Relaxed structures: Im-3m K(110) on I41/a BaWO4(112)

6 cells of K(110) on 2 of BaWO4(112), with [1-10] along [11-1]; the film is strained by −0.3% and −1.0% in the plane and +0.0% along its normal. The learned potential PET-MAD placed the film on the substrate, for up to three pairs of terminations. DFT then relaxed up to 6 Å on each side of the interface, with the rest of the substrate held and the rest of the film rigid, and the same atoms of each slab alone.

The interface (Ba24K24O96W24), relaxed in r2SCAN+rVV10:
168
Lattice="7.4277 0 0 0 15.8648 0 0 0 48" pbc="T T F"
O 0.768 6.299 7.432
O 0.768 14.231 7.432
O 4.788 6.53 8.227
O 4.788 14.463 8.227
O 2.677 0.56 8.453
O 2.677 8.492 8.453
O 5.346 1.484 8.769
O 5.346 9.417 8.769
W 4.262 0.067 9.056
Ba 4.354 4.049 9.102
O 6.94 4.368 9.138
W 0.541 5.858 9.079
W 4.262 7.999 9.056
Ba 4.354 11.982 9.102
O 6.94 12.301 9.138
W 0.541 13.79 9.079
Ba 0.523 1.808 9.171
Ba 0.523 9.74 9.171
O 2.139 5.38 9.754
O 2.139 13.312 9.754
O 7.337 7.299 9.97
O 7.337 15.231 9.97
O 2.757 2.469 10.71
O 2.757 10.401 10.71
O 4.187 7.617 10.812
O 4.187 15.549 10.812
O 6.998 2.504 11.574
O 6.998 10.436 11.574
O 4.807 4.383 11.745
O 4.807 12.315 11.745
O 0.027 5.342 12.247
O 0.027 13.274 12.247
W 2.684 2.002 12.43
W 6.388 3.934 12.445
Ba 2.673 5.97 12.406
Ba 6.376 7.89 12.444
W 2.684 9.934 12.43
W 6.388 11.867 12.445
Ba 2.673 13.902 12.406
Ba 6.376 15.823 12.444
O 1.617 0.581 12.578
O 1.617 8.513 12.578
O 4.275 1.574 13.115
O 4.275 9.506 13.115
O 2.043 3.406 13.326
O 2.043 11.338 13.326
O 4.874 6.358 14.063
O 4.874 14.291 14.063
O 6.298 3.557 14.183
O 6.298 11.489 14.183
O 1.701 6.51 14.92
O 1.701 14.442 14.92
O 6.897 0.409 15.13
O 6.897 8.341 15.13
O 2.138 1.423 15.611
O 2.138 9.355 15.611
W 1.074 0 15.8
Ba 4.788 1.983 15.8
Ba 1.074 3.966 15.8
W 4.788 5.949 15.8
W 1.074 7.932 15.8
Ba 4.788 9.916 15.8
Ba 1.074 11.899 15.8
W 4.788 13.882 15.8
O 3.724 4.526 15.988
O 3.724 12.459 15.988
O 6.393 5.54 16.469
O 6.393 13.473 16.469
O 4.161 7.372 16.679
O 4.161 15.305 16.679
O 6.992 2.392 17.416
O 6.992 10.325 17.416
O 0.989 7.523 17.537
O 0.989 15.456 17.537
O 3.819 2.543 18.273
O 3.819 10.476 18.273
O 1.587 4.375 18.484
O 1.587 12.308 18.484
O 4.256 5.389 18.965
O 4.256 13.322 18.965
Ba 3.192 0 19.153
W 6.906 1.983 19.153
W 3.192 3.966 19.153
Ba 6.906 5.949 19.153
Ba 3.192 7.932 19.153
W 6.906 9.916 19.153
W 3.192 11.899 19.153
Ba 6.906 13.882 19.153
O 5.842 0.56 19.341
O 5.842 8.493 19.341
O 1.083 1.574 19.822
O 1.083 9.506 19.822
O 6.279 3.406 20.033
O 6.279 11.338 20.033
O 1.682 6.358 20.769
O 1.682 14.291 20.769
O 3.106 3.557 20.89
O 3.106 11.489 20.89
O 5.937 6.51 21.627
O 5.937 14.442 21.627
O 3.7 0.407 21.858
O 3.688 8.319 21.855
O 6.356 1.411 22.397
O 6.344 9.341 22.364
Ba 1.594 2.011 22.528
W 1.607 5.96 22.508
W 5.292 7.91 22.519
Ba 1.581 9.934 22.497
Ba 5.304 11.893 22.531
W 1.597 13.891 22.505
W 5.296 15.844 22.527
Ba 5.319 3.966 22.556
O 0.544 4.543 22.727
O 0.53 12.478 22.702
O 3.199 5.547 23.212
O 3.189 13.471 23.198
O 0.976 7.378 23.389
O 0.986 15.315 23.398
O 3.717 10.377 24.138
O 3.727 2.469 24.179
O 5.218 7.467 24.247
O 5.195 15.409 24.257
O 0.591 10.525 24.961
O 0.705 2.603 25.091
O 5.785 12.377 25.23
O 5.884 4.447 25.335
Ba 7.411 0.058 25.79
Ba 7.42 8.046 25.784
O 1.026 13.36 25.818
W 3.729 1.968 25.901
O 1.095 5.493 25.889
Ba 3.697 5.913 25.876
W 3.664 9.881 25.858
W 7.384 11.916 25.901
Ba 3.626 13.808 25.866
W 0.07 4.019 25.994
O 2.621 8.433 26.042
O 2.672 0.536 26.183
O 5.357 1.576 26.477
O 5.268 9.426 26.462
O 3.194 3.321 26.941
O 3.098 11.244 26.86
O 7.249 11.392 27.574
O 0.015 3.593 27.715
K 5.173 3.297 28.942
K 1.622 1.761 29.033
K 5.544 9.988 29.077
K 1.791 11.926 29.209
K 0.973 5.795 29.29
K 5.44 14.677 30
K 4.644 6.59 32.439
K 0.988 9.239 32.95
K 1.151 14.665 32.978
K 4.665 1.545 33.173
K 0.939 3.916 33.205
K 4.716 11.863 33.248
K 0.938 1.368 36.758
K 4.652 4.012 36.758
K 0.938 6.656 36.758
K 4.652 9.3 36.758
K 0.938 11.944 36.758
K 4.652 14.589 36.758
K 4.653 1.367 40.503
K 0.939 4.011 40.503
K 4.653 6.655 40.503
K 0.939 9.299 40.503
K 4.653 11.943 40.503
K 0.939 14.587 40.503

The strained slab of Im-3m K(110) alone (K24), relaxed in r2SCAN+rVV10:
24
Lattice="7.4277 0 0 0 15.8648 0 0 0 25.6" pbc="T T F"
K 1.302 1.401 7.221
K 5.01 4.028 7.227
K 1.29 6.648 7.206
K 5.014 9.285 7.212
K 1.31 11.982 7.213
K 5.019 14.652 7.244
K 0.898 4.039 10.944
K 4.616 6.684 10.944
K 0.895 9.318 10.918
K 4.601 11.968 10.927
K 0.881 14.621 10.931
K 4.622 1.402 10.961
K 0.894 1.388 14.65
K 4.608 4.032 14.65
K 0.894 6.676 14.65
K 4.608 9.321 14.65
K 0.894 11.965 14.65
K 4.608 14.609 14.65
K 4.609 1.387 18.394
K 0.895 4.031 18.394
K 4.609 6.675 18.394
K 0.895 9.319 18.394
K 4.609 11.963 18.394
K 0.895 14.607 18.394
